Relaxed structures from a DFT study of the recoil ejection of F from the surface of initially bare TiN(100), then modified (added F: 1.4 per nm²)

They can include metastable forms, forms that only their symmetry keeps from distorting, and reference structures, such as a clean host or a free molecule. Many lattices were held, and may come from another functional. Learned potentials proposed many of the starting structures, and made any amorphous part.

A slab (1 F, 32 N and 32 Ti atoms), relaxed in r2SCAN with the first 32 atoms held:
65
Lattice="8.4487 0 0 0 8.4487 0 0 0 22.4" pbc="T T F"
N 0 0 2
Ti 2.112 0 2
N 4.224 0 2
Ti 6.337 0 2
Ti 0 2.112 2
N 2.112 2.112 2
Ti 4.224 2.112 2
N 6.337 2.112 2
N 0 4.224 2
Ti 2.112 4.224 2
N 4.224 4.224 2
Ti 6.337 4.224 2
Ti 0 6.337 2
N 2.112 6.337 2
Ti 4.224 6.337 2
N 6.337 6.337 2
Ti 0 0 4.112
N 2.112 0 4.112
Ti 4.224 0 4.112
N 6.337 0 4.112
N 0 2.112 4.112
Ti 2.112 2.112 4.112
N 4.224 2.112 4.112
Ti 6.337 2.112 4.112
Ti 0 4.224 4.112
N 2.112 4.224 4.112
Ti 4.224 4.224 4.112
N 6.337 4.224 4.112
N 0 6.337 4.112
Ti 2.112 6.337 4.112
N 4.224 6.337 4.112
Ti 6.337 6.337 4.112
N 4.225 0.001 6.263
Ti 6.337 0.012 6.295
N 8.448 0.001 6.263
N 2.112 2.112 6.272
Ti 4.236 2.112 6.295
N 6.337 2.112 6.264
Ti 8.437 2.112 6.295
N 4.225 4.223 6.263
Ti 6.336 4.212 6.295
N 8.448 4.224 6.263
Ti 2.112 4.257 6.267
Ti 0.032 6.337 6.267
N 2.112 6.337 6.29
Ti 4.192 6.337 6.267
N 6.337 6.337 6.272
Ti 2.112 8.416 6.267
Ti 2.112 2.112 8.288
Ti 6.337 2.112 8.312
Ti 0.005 4.23 8.299
Ti 4.219 4.23 8.299
Ti 6.337 6.337 8.288
Ti 0.005 8.444 8.299
Ti 4.219 8.444 8.299
N 2.112 0.012 8.408
N 2.112 4.212 8.408
N 4.237 6.337 8.408
N 8.436 6.337 8.408
N 0.005 2.112 8.452
N 4.219 2.112 8.452
N 6.337 4.23 8.452
N 6.337 8.443 8.452
Ti 2.112 6.337 8.595
F 2.112 6.337 10.427
